Relaxed structures from a DFT study of Al on W's site in free-standing monolayer 2H-WS2

They can include metastable forms and reference structures, such as a clean host or a free molecule. Learned potentials proposed many of the starting structures, and made any amorphous part.

A slab (AlS72W35, net moment 1 μB), relaxed in HSE06:
108
Lattice="18.9535 0 0 -9.4768 16.4142 0 0 0 19" pbc="T T F"
S 6.323 1.825 7.942
S 9.477 1.825 7.94
S 12.631 1.824 7.941
S -1.584 4.597 7.931
S 1.586 4.601 7.929
S 4.742 4.563 7.94
S 7.899 4.56 7.942
S 11.056 4.56 7.942
S 14.213 4.563 7.941
S -3.161 7.304 7.94
S 0 7.31 7.94
S 3.162 7.304 7.939
S 6.319 7.295 7.94
S 9.477 7.294 7.942
S 12.635 7.294 7.94
S -4.732 10.024 7.94
S -1.577 10.032 7.939
S 1.577 10.032 7.939
S 4.732 10.024 7.94
S 7.896 10.026 7.941
S 11.057 10.027 7.942
S -6.285 12.742 7.93
S 6.286 12.74 7.929
S -3.146 12.759 7.941
S 0 12.764 7.939
S 3.146 12.759 7.941
S -4.7 15.487 7.929
S -1.57 15.5 7.94
S 1.571 15.5 7.94
S 4.703 15.488 7.931
S 3.156 1.819 7.956
S 15.799 1.821 7.954
S 0.004 1.858 7.975
S 9.479 12.773 7.957
S -7.862 15.482 7.973
S 7.868 15.481 7.974
W 9.477 0.001 9.5
W 4.744 2.74 9.5
W 7.901 2.736 9.5
W 11.054 2.736 9.5
W 14.211 2.738 9.5
W -1.596 2.805 9.5
W 1.594 2.812 9.5
W -3.163 5.485 9.5
W 0.002 5.491 9.499
W 3.164 5.486 9.499
W 6.32 5.473 9.499
W 9.477 5.471 9.5
W 12.635 5.473 9.5
W -4.739 8.206 9.5
W -1.58 8.214 9.5
W 1.581 8.215 9.499
W 4.739 8.207 9.499
W 7.897 8.205 9.5
W 11.058 8.205 9.5
W -6.307 10.932 9.5
W -3.152 10.937 9.5
W 0 10.943 9.5
W 3.153 10.938 9.5
W 6.308 10.931 9.5
W 9.476 10.936 9.5
W -7.839 13.624 9.501
W 7.838 13.629 9.501
W -4.722 13.669 9.5
W -1.571 13.676 9.5
W 1.573 13.675 9.5
W 4.722 13.667 9.5
Al -9.472 16.41 9.499
W -6.242 16.391 9.5
W -3.144 16.41 9.5
W 3.145 16.411 9.5
W 6.249 16.394 9.5
S 3.156 1.82 11.044
S 15.799 1.821 11.046
S 0.004 1.859 11.025
S 9.479 12.772 11.044
S -7.863 15.483 11.028
S 7.868 15.481 11.026
S 6.323 1.825 11.058
S 9.477 1.825 11.059
S 12.631 1.825 11.058
S -1.584 4.597 11.068
S 1.586 4.601 11.07
S 4.742 4.564 11.058
S 7.899 4.56 11.057
S 11.056 4.56 11.057
S 14.213 4.563 11.058
S -3.161 7.304 11.06
S 0 7.31 11.059
S 3.162 7.304 11.059
S 6.319 7.294 11.059
S 9.477 7.294 11.058
S 12.635 7.294 11.059
S -4.731 10.024 11.06
S -1.577 10.032 11.061
S 1.577 10.032 11.061
S 4.732 10.024 11.06
S 7.896 10.026 11.059
S 11.057 10.026 11.058
S -6.285 12.741 11.071
S 6.285 12.74 11.071
S -3.145 12.759 11.059
S 0.001 12.763 11.061
S 3.146 12.759 11.059
S -4.7 15.487 11.071
S -1.57 15.5 11.06
S 1.571 15.5 11.06
S 4.703 15.488 11.069

A slab (AlS72W35, net moment 1 μB), relaxed in HSE06:
108
Lattice="18.9535 0 0 -9.4768 16.4142 0 0 0 19" pbc="T T F"
S 6.323 1.824 7.941
S 9.477 1.824 7.94
S 12.63 1.824 7.941
S -1.585 4.599 7.929
S 1.585 4.599 7.928
S 4.742 4.562 7.941
S 7.899 4.559 7.942
S 11.055 4.56 7.942
S 14.212 4.562 7.941
S -3.162 7.304 7.94
S 0 7.31 7.941
S 3.162 7.304 7.94
S 6.319 7.294 7.94
S 9.477 7.293 7.942
S 12.634 7.294 7.94
S -4.732 10.024 7.94
S -1.577 10.032 7.939
S 1.577 10.032 7.939
S 4.732 10.024 7.94
S 7.896 10.026 7.941
S 11.058 10.026 7.942
S -6.287 12.742 7.932
S 6.287 12.742 7.931
S -3.146 12.758 7.941
S 0 12.763 7.939
S 3.146 12.758 7.94
S -4.699 15.486 7.929
S -1.57 15.499 7.94
S 1.57 15.499 7.94
S 4.699 15.486 7.929
S 3.154 1.821 7.956
S 15.8 1.822 7.956
S 0 1.862 7.972
S 9.477 12.771 7.954
S -7.865 15.486 7.975
S 7.865 15.486 7.974
Al -0.001 0.005 9.499
W 9.477 0 9.5
W 4.745 2.737 9.5
W 7.9 2.735 9.5
W 11.054 2.735 9.5
W 14.209 2.737 9.5
W -1.598 2.812 9.5
W 1.598 2.812 9.5
W -3.163 5.485 9.5
W 0 5.49 9.499
W 3.163 5.485 9.5
W 6.319 5.473 9.5
W 9.477 5.471 9.5
W 12.634 5.473 9.5
W -4.739 8.206 9.5
W -1.581 8.214 9.5
W 1.581 8.214 9.5
W 4.74 8.206 9.5
W 7.896 8.204 9.5
W 11.057 8.204 9.5
W -6.308 10.931 9.5
W -3.153 10.937 9.5
W 0 10.942 9.5
W 3.153 10.937 9.5
W 6.308 10.931 9.5
W 9.477 10.936 9.5
W -7.845 13.628 9.501
W 7.845 13.628 9.5
W -4.721 13.669 9.5
W -1.572 13.675 9.5
W 1.572 13.675 9.5
W 4.72 13.669 9.5
W -6.245 16.387 9.5
W -3.143 16.41 9.5
W 3.143 16.41 9.5
W 6.245 16.387 9.5
S 3.153 1.822 11.044
S 15.8 1.822 11.043
S 0 1.863 11.027
S 9.477 12.771 11.046
S -7.865 15.487 11.025
S 7.865 15.486 11.025
S 6.323 1.824 11.059
S 9.477 1.824 11.059
S 12.63 1.824 11.059
S -1.585 4.599 11.07
S 1.585 4.599 11.07
S 4.742 4.562 11.058
S 7.899 4.559 11.058
S 11.055 4.56 11.058
S 14.212 4.562 11.058
S -3.162 7.304 11.06
S 0 7.31 11.059
S 3.162 7.303 11.06
S 6.319 7.294 11.059
S 9.477 7.293 11.058
S 12.635 7.294 11.059
S -4.732 10.024 11.06
S -1.577 10.031 11.061
S 1.577 10.031 11.061
S 4.732 10.024 11.06
S 7.895 10.026 11.059
S 11.058 10.026 11.059
S -6.287 12.742 11.07
S 6.287 12.742 11.069
S -3.145 12.758 11.059
S 0 12.763 11.061
S 3.145 12.758 11.059
S -4.699 15.486 11.072
S -1.57 15.499 11.06
S 1.57 15.499 11.06
S 4.699 15.486 11.071

A slab (AlS72W35, charge +2, net moment 1 μB), relaxed in HSE06:
108
Lattice="18.9535 0 0 -9.4768 16.4142 0 0 0 19" pbc="T T F"
S 6.318 1.827 7.937
S 9.478 1.824 7.935
S 12.637 1.827 7.939
S -1.589 4.628 7.92
S 1.589 4.628 7.919
S 4.744 4.557 7.938
S 7.898 4.557 7.94
S 11.056 4.556 7.941
S 14.211 4.557 7.94
S -3.165 7.308 7.94
S 0.001 7.322 7.94
S 3.166 7.309 7.94
S 6.321 7.29 7.936
S 9.477 7.286 7.938
S 12.633 7.29 7.936
S -4.733 10.021 7.936
S -1.578 10.036 7.936
S 1.579 10.036 7.937
S 4.734 10.022 7.937
S 7.895 10.015 7.938
S 11.058 10.015 7.938
S -6.294 12.735 7.929
S 6.294 12.735 7.931
S -3.146 12.757 7.938
S 0.001 12.765 7.936
S 3.148 12.757 7.94
S 9.477 12.75 7.945
S -4.694 15.478 7.921
S -1.572 15.502 7.94
S 1.574 15.502 7.941
S 4.695 15.478 7.924
S 3.126 1.811 7.963
S 15.828 1.811 7.964
S 0 1.907 7.976
S -7.861 15.483 7.968
S 7.861 15.483 7.969
W 6.324 0.004 9.498
W 9.477 0.006 9.499
W 12.631 0.004 9.5
W 4.735 2.732 9.499
W 7.9 2.73 9.499
W 11.054 2.73 9.5
W 14.22 2.732 9.501
W -1.582 2.863 9.501
W 1.583 2.863 9.499
W 0 5.499 9.5
W 3.17 5.485 9.5
W 6.317 5.472 9.499
W 9.477 5.467 9.499
W 12.637 5.472 9.5
W 15.784 5.485 9.5
W -1.583 8.222 9.5
W 1.584 8.222 9.5
W 4.746 8.206 9.5
W 7.898 8.196 9.499
W 11.057 8.196 9.499
W 14.208 8.206 9.499
W -3.156 10.937 9.499
W 0 10.946 9.5
W 3.157 10.937 9.5
W 6.311 10.924 9.5
W 9.477 10.924 9.499
W 12.644 10.924 9.498
W -7.858 13.616 9.498
W 7.859 13.616 9.499
W -4.726 13.667 9.498
W -1.572 13.675 9.499
W 1.573 13.675 9.5
W 4.727 13.667 9.5
W -6.233 16.355 9.498
W 6.235 16.355 9.5
Al 9.477 16.388 9.495
S 3.127 1.81 11.035
S 15.828 1.81 11.036
S 0.001 1.906 11.022
S -7.861 15.483 11.026
S 7.864 15.483 11.027
S 6.317 1.827 11.06
S 9.477 1.824 11.064
S 12.637 1.827 11.062
S -1.588 4.628 11.081
S 1.59 4.628 11.08
S 4.744 4.556 11.06
S 7.898 4.556 11.058
S 11.056 4.557 11.059
S 14.21 4.557 11.061
S -3.166 7.309 11.06
S 0 7.322 11.06
S 3.166 7.308 11.06
S 6.321 7.29 11.063
S 9.477 7.286 11.061
S 12.633 7.291 11.063
S -4.734 10.022 11.062
S -1.579 10.037 11.063
S 1.579 10.037 11.063
S 4.735 10.022 11.063
S 7.896 10.015 11.06
S 11.059 10.016 11.06
S -6.294 12.735 11.067
S 6.295 12.735 11.068
S -3.147 12.757 11.058
S 0 12.766 11.063
S 3.148 12.757 11.06
S 9.478 12.751 11.051
S -4.694 15.478 11.074
S -1.573 15.502 11.057
S 1.573 15.502 11.059
S 4.695 15.478 11.076

A slab (AlS72W35, charge -1, net moment 2 μB), relaxed in r2SCAN+rVV10:
108
Lattice="19.0199 0 0 -9.5099 16.4717 0 0 0 19" pbc="T T F"
S 3.192 1.842 7.927
S 6.352 1.831 7.936
S 9.514 1.83 7.935
S 12.681 1.829 7.937
S -1.585 4.612 7.923
S 1.594 4.59 7.931
S 4.762 4.584 7.936
S 7.93 4.578 7.935
S 11.099 4.576 7.937
S 14.267 4.575 7.936
S -3.169 7.328 7.934
S 0.003 7.331 7.934
S 3.171 7.325 7.932
S 6.343 7.323 7.935
S 9.513 7.323 7.937
S 12.682 7.322 7.935
S -4.748 10.063 7.935
S -1.582 10.067 7.932
S 1.581 10.065 7.933
S 4.746 10.058 7.934
S 7.925 10.068 7.937
S 11.097 10.068 7.936
S -6.307 12.793 7.923
S -3.159 12.809 7.935
S -0.002 12.808 7.933
S 3.153 12.801 7.936
S 6.302 12.785 7.922
S 4.714 15.536 7.923
S -4.737 15.556 7.931
S -1.58 15.554 7.932
S 1.574 15.552 7.935
S -0.005 1.849 7.964
S 15.865 1.82 7.954
S 9.509 12.83 7.955
S -7.909 15.54 7.964
S 7.89 15.536 7.976
Al 0.04 0.022 9.496
W 3.218 0.031 9.497
W 9.508 -0.001 9.498
W 7.933 2.748 9.498
W 11.098 2.744 9.498
W 14.267 2.746 9.499
W -1.58 2.816 9.498
W 1.636 2.77 9.497
W 4.767 2.752 9.497
W -3.169 5.502 9.498
W 0.002 5.505 9.497
W 3.171 5.504 9.497
W 6.347 5.495 9.497
W 9.514 5.492 9.498
W 12.684 5.493 9.498
W -4.753 8.237 9.497
W -1.582 8.242 9.497
W 1.588 8.24 9.497
W 4.753 8.234 9.498
W 7.925 8.238 9.498
W 11.099 8.238 9.498
W -6.329 10.976 9.498
W -3.162 10.979 9.498
W -0.001 10.98 9.498
W 3.161 10.974 9.499
W 6.326 10.971 9.499
W 9.512 10.982 9.499
W -7.858 13.694 9.499
W -4.741 13.72 9.498
W -1.579 13.726 9.498
W 1.575 13.722 9.499
W 4.733 13.713 9.5
W 7.855 13.674 9.501
W 6.261 16.439 9.501
W -3.157 16.465 9.498
W 3.155 16.464 9.499
S -0.005 1.85 11.03
S 15.865 1.822 11.045
S 9.51 12.829 11.044
S -7.91 15.542 11.029
S 7.89 15.535 11.026
S 3.192 1.842 11.066
S 6.351 1.831 11.058
S 9.513 1.831 11.061
S 12.681 1.829 11.06
S -1.584 4.613 11.073
S 1.594 4.589 11.063
S 4.762 4.584 11.058
S 7.93 4.578 11.06
S 11.098 4.576 11.059
S 14.267 4.576 11.061
S -3.169 7.328 11.061
S 0.003 7.33 11.06
S 3.171 7.325 11.063
S 6.343 7.323 11.06
S 9.513 7.323 11.059
S 12.682 7.322 11.061
S -4.747 10.062 11.061
S -1.583 10.067 11.063
S 1.581 10.064 11.063
S 4.746 10.057 11.062
S 7.925 10.067 11.061
S 11.097 10.067 11.061
S -6.306 12.793 11.074
S -3.159 12.808 11.061
S -0.003 12.807 11.063
S 3.152 12.8 11.063
S 6.301 12.784 11.078
S 4.713 15.536 11.078
S -4.738 15.556 11.064
S -1.58 15.554 11.064
S 1.573 15.552 11.063

A slab (AlS72W35, charge -1), relaxed in r2SCAN+rVV10:
108
Lattice="19.0199 0 0 -9.5099 16.4717 0 0 0 19" pbc="T T F"
S 3.166 1.827 7.945
S 6.344 1.831 7.939
S 9.512 1.831 7.938
S 12.68 1.831 7.937
S 15.861 1.826 7.945
S -1.589 4.613 7.933
S 1.593 4.612 7.934
S 4.758 4.577 7.939
S 7.927 4.576 7.939
S 11.096 4.576 7.938
S 14.266 4.577 7.937
S -3.169 7.33 7.936
S 0.002 7.339 7.935
S 3.173 7.33 7.936
S 6.342 7.321 7.938
S 9.512 7.321 7.939
S 12.682 7.321 7.937
S -4.746 10.061 7.936
S -1.581 10.068 7.936
S 1.584 10.068 7.936
S 4.749 10.06 7.935
S 7.926 10.064 7.938
S 11.097 10.065 7.938
S -6.31 12.789 7.934
S -3.153 12.803 7.936
S 0.001 12.809 7.936
S 3.156 12.803 7.935
S 6.313 12.788 7.932
S 9.512 12.82 7.944
S -4.719 15.545 7.934
S 4.722 15.544 7.932
S -1.575 15.554 7.936
S 1.578 15.554 7.935
S 0.003 1.878 7.972
S -7.882 15.534 7.972
S 7.886 15.533 7.972
Al 0.002 0.001 9.5
W 9.512 -0.001 9.501
W 4.756 2.746 9.501
W 7.928 2.745 9.501
W 11.096 2.745 9.5
W 14.268 2.745 9.499
W -1.596 2.803 9.499
W 1.602 2.801 9.501
W -3.173 5.506 9.5
W 0.002 5.517 9.501
W 3.176 5.507 9.501
W 6.342 5.492 9.501
W 9.512 5.491 9.501
W 12.682 5.492 9.5
W -4.752 8.237 9.5
W -1.583 8.244 9.501
W 1.587 8.244 9.501
W 4.756 8.237 9.501
W 7.926 8.236 9.5
W 11.098 8.235 9.5
W -6.327 10.97 9.501
W -3.161 10.978 9.501
W 0.002 10.982 9.501
W 3.165 10.978 9.5
W 6.33 10.97 9.5
W 9.512 10.983 9.5
W -7.882 13.686 9.5
W -4.731 13.714 9.501
W -1.576 13.723 9.501
W 1.58 13.723 9.5
W 4.734 13.714 9.499
W 7.885 13.686 9.499
W -6.283 16.458 9.501
W -3.153 16.468 9.501
W 3.156 16.468 9.499
W 6.285 16.455 9.499
S 0.002 1.877 11.027
S -7.884 15.534 11.029
S 7.885 15.533 11.026
S 3.166 1.827 11.057
S 6.344 1.831 11.064
S 9.513 1.831 11.063
S 12.681 1.831 11.062
S 15.86 1.825 11.054
S -1.589 4.612 11.067
S 1.593 4.612 11.068
S 4.758 4.578 11.064
S 7.927 4.576 11.063
S 11.097 4.576 11.062
S 14.266 4.576 11.062
S -3.17 7.33 11.065
S 0.002 7.338 11.066
S 3.173 7.33 11.066
S 6.342 7.321 11.063
S 9.512 7.321 11.062
S 12.682 7.321 11.063
S -4.747 10.061 11.065
S -1.581 10.068 11.066
S 1.584 10.068 11.066
S 4.75 10.061 11.065
S 7.926 10.065 11.062
S 11.097 10.065 11.062
S -6.311 12.789 11.068
S -3.153 12.803 11.067
S 0.002 12.809 11.066
S 3.157 12.803 11.065
S 6.314 12.788 11.066
S 9.512 12.82 11.055
S -4.72 15.545 11.068
S 4.722 15.544 11.066
S -1.575 15.554 11.066
S 1.579 15.554 11.065

A slab (AlS72W35, charge -1, net moment 2 μB), relaxed in HSE06:
108
Lattice="18.9535 0 0 -9.4768 16.4142 0 0 0 19" pbc="T T F"
S 3.184 1.838 7.934
S 6.331 1.825 7.943
S 9.48 1.824 7.941
S 12.636 1.822 7.942
S -1.579 4.597 7.928
S 1.589 4.572 7.938
S 4.746 4.57 7.943
S 7.903 4.562 7.942
S 11.06 4.56 7.943
S 14.217 4.56 7.942
S -3.158 7.303 7.941
S 0.003 7.304 7.941
S 3.159 7.299 7.938
S 6.321 7.298 7.942
S 9.479 7.298 7.943
S 12.638 7.296 7.941
S -4.732 10.028 7.942
S -1.578 10.032 7.939
S 1.574 10.029 7.939
S 4.728 10.021 7.94
S 7.897 10.032 7.943
S 11.058 10.033 7.942
S -6.285 12.748 7.929
S 6.276 12.738 7.926
S -3.15 12.765 7.942
S -0.004 12.762 7.939
S 3.139 12.755 7.941
S -4.722 15.504 7.938
S -1.576 15.5 7.939
S 1.566 15.498 7.94
S 4.693 15.48 7.926
S -0.004 1.844 7.971
S 15.81 1.814 7.961
S 9.477 12.785 7.962
S -7.881 15.487 7.971
S 7.856 15.478 7.981
Al 0.045 0.025 9.499
W 3.208 0.036 9.5
W 9.473 -0.001 9.5
W 4.752 2.744 9.499
W 7.906 2.739 9.5
W 11.059 2.735 9.5
W 14.216 2.736 9.5
W -1.575 2.81 9.5
W 1.635 2.759 9.499
W -3.158 5.483 9.499
W 0.002 5.484 9.499
W 3.16 5.485 9.499
W 6.325 5.477 9.5
W 9.48 5.473 9.5
W 12.639 5.474 9.5
W -4.737 8.208 9.5
W -1.577 8.213 9.5
W 1.582 8.211 9.5
W 4.736 8.204 9.5
W 7.898 8.21 9.5
W 11.06 8.209 9.5
W -6.308 10.938 9.5
W -3.152 10.941 9.5
W -0.002 10.941 9.5
W 3.149 10.935 9.5
W 6.302 10.931 9.5
W 9.477 10.943 9.5
W -7.83 13.645 9.5
W 7.823 13.623 9.5
W -4.726 13.673 9.5
W -1.575 13.678 9.5
W 1.568 13.673 9.5
W 4.713 13.664 9.5
W -3.146 16.408 9.5
W 3.141 16.406 9.5
W 6.233 16.378 9.5
S -0.004 1.845 11.028
S 15.81 1.815 11.038
S 9.476 12.785 11.039
S -7.882 15.489 11.028
S 7.855 15.478 11.019
S 3.184 1.838 11.065
S 6.33 1.825 11.056
S 9.48 1.825 11.058
S 12.636 1.823 11.057
S -1.579 4.597 11.071
S 1.589 4.572 11.061
S 4.746 4.569 11.056
S 7.903 4.562 11.058
S 11.06 4.56 11.056
S 14.217 4.56 11.057
S -3.158 7.303 11.058
S 0.003 7.304 11.058
S 3.159 7.299 11.061
S 6.32 7.297 11.058
S 9.479 7.297 11.056
S 12.638 7.296 11.058
S -4.731 10.028 11.058
S -1.578 10.031 11.06
S 1.574 10.029 11.06
S 4.728 10.021 11.059
S 7.896 10.032 11.057
S 11.058 10.032 11.058
S -6.285 12.748 11.072
S 6.276 12.737 11.074
S -3.149 12.765 11.058
S -0.004 12.762 11.06
S 3.139 12.755 11.059
S -4.722 15.504 11.061
S -1.576 15.5 11.061
S 1.566 15.498 11.059
S 4.692 15.48 11.074

A slab (AlS72W35, charge -1), relaxed in HSE06:
108
Lattice="18.9535 0 0 -9.4768 16.4142 0 0 0 19" pbc="T T F"
S 3.181 1.837 7.935
S 6.33 1.825 7.943
S 9.48 1.824 7.942
S 12.636 1.822 7.943
S -1.579 4.597 7.93
S 1.589 4.575 7.938
S 4.746 4.569 7.943
S 7.902 4.562 7.942
S 11.059 4.56 7.943
S 14.217 4.56 7.942
S -3.159 7.303 7.941
S 0.003 7.305 7.941
S 3.159 7.3 7.939
S 6.32 7.298 7.942
S 9.479 7.297 7.943
S 12.637 7.296 7.941
S -4.732 10.027 7.941
S -1.578 10.031 7.939
S 1.574 10.029 7.939
S 4.728 10.022 7.94
S 7.896 10.032 7.942
S 11.057 10.032 7.942
S -6.285 12.748 7.93
S 6.277 12.738 7.928
S -3.149 12.764 7.941
S -0.004 12.762 7.939
S 3.139 12.755 7.94
S -4.719 15.503 7.938
S -1.575 15.5 7.939
S 1.566 15.498 7.94
S 4.693 15.481 7.928
S -0.003 1.85 7.971
S 15.81 1.816 7.96
S 9.477 12.784 7.96
S -7.876 15.487 7.971
S 7.856 15.478 7.982
Al 0.046 0.026 9.5
W 3.209 0.031 9.5
W 9.474 -0.001 9.5
W 4.751 2.743 9.5
W 7.905 2.739 9.5
W 11.059 2.735 9.5
W 14.216 2.736 9.5
W -1.577 2.807 9.5
W 1.632 2.763 9.5
W -3.159 5.483 9.5
W 0.002 5.486 9.5
W 3.161 5.486 9.5
W 6.325 5.477 9.5
W 9.48 5.473 9.5
W 12.639 5.473 9.5
W -4.737 8.208 9.5
W -1.578 8.213 9.5
W 1.581 8.211 9.5
W 4.736 8.205 9.5
W 7.898 8.209 9.5
W 11.06 8.209 9.5
W -6.308 10.937 9.5
W -3.152 10.941 9.5
W -0.003 10.941 9.5
W 3.149 10.935 9.5
W 6.302 10.93 9.5
W 9.477 10.943 9.5
W -7.834 13.644 9.5
W 7.827 13.625 9.5
W -4.724 13.673 9.5
W -1.575 13.678 9.5
W 1.568 13.673 9.5
W 4.713 13.663 9.5
W -3.145 16.408 9.5
W 3.141 16.407 9.5
W 6.237 16.38 9.5
S 15.81 1.816 11.04
S -0.002 1.85 11.029
S 9.477 12.784 11.04
S -7.876 15.487 11.028
S 7.856 15.478 11.018
S 3.182 1.837 11.064
S 6.33 1.825 11.056
S 9.48 1.824 11.058
S 12.636 1.822 11.058
S -1.579 4.597 11.07
S 1.589 4.575 11.061
S 4.746 4.569 11.056
S 7.902 4.562 11.058
S 11.059 4.56 11.057
S 14.217 4.56 11.058
S -3.159 7.303 11.059
S 0.003 7.305 11.059
S 3.159 7.3 11.061
S 6.32 7.298 11.058
S 9.479 7.297 11.057
S 12.637 7.296 11.058
S -4.732 10.027 11.059
S -1.578 10.031 11.061
S 1.574 10.029 11.06
S 4.728 10.021 11.06
S 7.896 10.031 11.057
S 11.057 10.032 11.058
S -6.285 12.748 11.07
S 6.277 12.738 11.072
S -3.149 12.764 11.059
S -0.004 12.762 11.06
S 3.139 12.755 11.06
S -4.72 15.503 11.061
S -1.575 15.5 11.061
S 1.566 15.498 11.06
S 4.693 15.481 11.072

A slab (AlS72W35, charge -2, net moment 1 μB), relaxed in r2SCAN+rVV10:
108
Lattice="19.0199 0 0 -9.5099 16.4717 0 0 0 19" pbc="T T F"
S 3.183 1.837 7.939
S 6.347 1.829 7.94
S 9.515 1.827 7.938
S 12.688 1.825 7.939
S -1.581 4.617 7.924
S 1.595 4.606 7.928
S 4.758 4.584 7.939
S 7.929 4.574 7.939
S 11.102 4.572 7.94
S 14.273 4.571 7.939
S -3.169 7.331 7.937
S 0.003 7.338 7.936
S 3.171 7.331 7.934
S 6.341 7.321 7.938
S 9.513 7.318 7.939
S 12.685 7.318 7.938
S -4.751 10.066 7.936
S -1.584 10.07 7.934
S 1.58 10.069 7.935
S 4.747 10.061 7.934
S 7.92 10.06 7.939
S 11.099 10.061 7.941
S -6.329 12.803 7.931
S -3.166 12.809 7.938
S -0.003 12.809 7.934
S 3.157 12.8 7.936
S 6.319 12.789 7.929
S 9.511 12.797 7.939
S 4.72 15.533 7.925
S -4.741 15.552 7.93
S -1.582 15.553 7.935
S 1.577 15.55 7.937
S 15.877 1.815 7.958
S 0.007 1.862 7.978
S 7.9 15.535 7.978
S -7.922 15.555 7.965
W 3.222 0.017 9.5
W 7.932 2.743 9.5
W 11.101 2.739 9.5
W 14.275 2.739 9.5
W -1.576 2.824 9.5
W 1.629 2.797 9.5
W 4.761 2.751 9.5
W -3.165 5.505 9.5
W 0.005 5.514 9.5
W 3.169 5.511 9.5
W 6.344 5.492 9.5
W 9.514 5.488 9.5
W 12.689 5.488 9.5
W -4.752 8.239 9.5
W -1.583 8.247 9.499
W 1.587 8.246 9.499
W 4.752 8.238 9.5
W 7.925 8.232 9.5
W 11.1 8.231 9.5
W -6.327 10.981 9.5
W -3.166 10.979 9.5
W -0.003 10.983 9.499
W 3.162 10.975 9.5
W 6.322 10.971 9.5
W 9.508 10.973 9.5
W -4.75 13.724 9.5
W -1.581 13.724 9.5
W 1.577 13.719 9.5
W 4.737 13.71 9.5
W 7.903 13.663 9.501
W 11.106 13.674 9.501
Al -9.471 16.449 9.5
W 6.277 16.425 9.501
W -3.163 16.461 9.5
W -0.001 16.468 9.5
W 3.16 16.461 9.5
S 15.877 1.815 11.043
S 0.007 1.863 11.023
S 7.902 15.536 11.022
S -7.921 15.556 11.035
S 3.184 1.837 11.061
S 6.347 1.829 11.059
S 9.515 1.827 11.062
S 12.687 1.825 11.061
S -1.581 4.618 11.075
S 1.595 4.606 11.071
S 4.758 4.583 11.06
S 7.929 4.574 11.061
S 11.102 4.572 11.06
S 14.273 4.571 11.061
S -3.169 7.331 11.062
S 0.003 7.338 11.063
S 3.171 7.331 11.065
S 6.341 7.321 11.061
S 9.513 7.318 11.061
S 12.685 7.318 11.062
S -4.75 10.066 11.064
S -1.584 10.07 11.065
S 1.58 10.069 11.064
S 4.746 10.06 11.066
S 7.92 10.059 11.061
S 11.1 10.061 11.06
S -6.329 12.802 11.07
S -3.166 12.809 11.061
S -0.003 12.809 11.065
S 3.157 12.8 11.064
S 6.319 12.789 11.072
S 9.511 12.797 11.062
S 4.72 15.533 11.076
S -4.741 15.552 11.069
S -1.582 15.553 11.064
S 1.577 15.55 11.063

A slab (AlS72W35, charge -2, net moment 1 μB), relaxed in HSE06:
108
Lattice="18.9535 0 0 -9.4768 16.4142 0 0 0 19" pbc="T T F"
S 3.177 1.833 7.942
S 6.326 1.823 7.945
S 9.481 1.821 7.943
S 12.643 1.819 7.943
S -1.576 4.607 7.927
S 1.589 4.588 7.933
S 4.742 4.569 7.944
S 7.902 4.559 7.943
S 11.062 4.556 7.945
S 14.223 4.556 7.943
S -3.159 7.307 7.942
S 0.003 7.313 7.941
S 3.159 7.306 7.939
S 6.318 7.295 7.943
S 9.48 7.292 7.943
S 12.64 7.293 7.943
S -4.735 10.032 7.941
S -1.581 10.037 7.939
S 1.573 10.034 7.94
S 4.729 10.025 7.939
S 7.891 10.023 7.944
S 11.061 10.025 7.945
S 6.297 12.743 7.934
S 9.477 12.747 7.943
S -6.311 12.76 7.936
S -3.159 12.767 7.944
S -0.005 12.765 7.94
S 3.145 12.756 7.941
S -4.729 15.5 7.936
S -1.579 15.499 7.94
S 1.569 15.496 7.942
S 4.699 15.476 7.927
S 15.823 1.807 7.967
S 0.005 1.859 7.982
S -7.9 15.504 7.968
S 7.869 15.48 7.982
W 3.208 0.024 9.5
W 4.747 2.744 9.5
W 7.905 2.735 9.5
W 11.062 2.73 9.5
W 14.223 2.731 9.5
W -1.568 2.823 9.5
W 1.63 2.785 9.5
W -3.155 5.487 9.5
W 0.004 5.496 9.5
W 3.158 5.493 9.5
W 6.322 5.474 9.5
W 9.481 5.469 9.5
W 12.644 5.469 9.5
W -4.737 8.212 9.5
W -1.578 8.219 9.5
W 1.581 8.218 9.5
W 4.735 8.209 9.5
W 7.897 8.202 9.5
W 11.061 8.201 9.5
W -6.306 10.943 9.5
W -3.157 10.942 9.5
W -0.004 10.945 9.5
W 3.15 10.936 9.5
W 6.298 10.932 9.5
W 9.474 10.931 9.5
W 7.88 13.61 9.5
W 11.06 13.625 9.5
W -4.738 13.678 9.5
W -1.578 13.677 9.5
W 1.57 13.671 9.5
W 4.719 13.663 9.5
Al -9.439 16.392 9.499
W -3.153 16.404 9.5
W -0.003 16.411 9.5
W 3.147 16.403 9.5
W 6.248 16.361 9.5
S 15.823 1.807 11.034
S 0.005 1.86 11.018
S -7.901 15.505 11.031
S 7.869 15.481 11.018
S 3.177 1.834 11.057
S 6.326 1.823 11.055
S 9.481 1.821 11.057
S 12.643 1.819 11.057
S -1.576 4.607 11.073
S 1.589 4.589 11.066
S 4.742 4.569 11.056
S 7.901 4.559 11.057
S 11.062 4.556 11.055
S 14.223 4.556 11.056
S -3.159 7.307 11.058
S 0.003 7.313 11.059
S 3.159 7.306 11.061
S 6.318 7.295 11.057
S 9.48 7.292 11.057
S 12.64 7.292 11.057
S -4.735 10.032 11.06
S -1.58 10.036 11.06
S 1.573 10.034 11.06
S 4.729 10.025 11.061
S 7.89 10.023 11.056
S 11.061 10.025 11.055
S 6.297 12.744 11.067
S 9.477 12.747 11.058
S -6.311 12.76 11.065
S -3.159 12.766 11.056
S -0.005 12.765 11.061
S 3.145 12.755 11.059
S -4.729 15.5 11.065
S -1.579 15.499 11.06
S 1.569 15.496 11.058
S 4.699 15.476 11.073
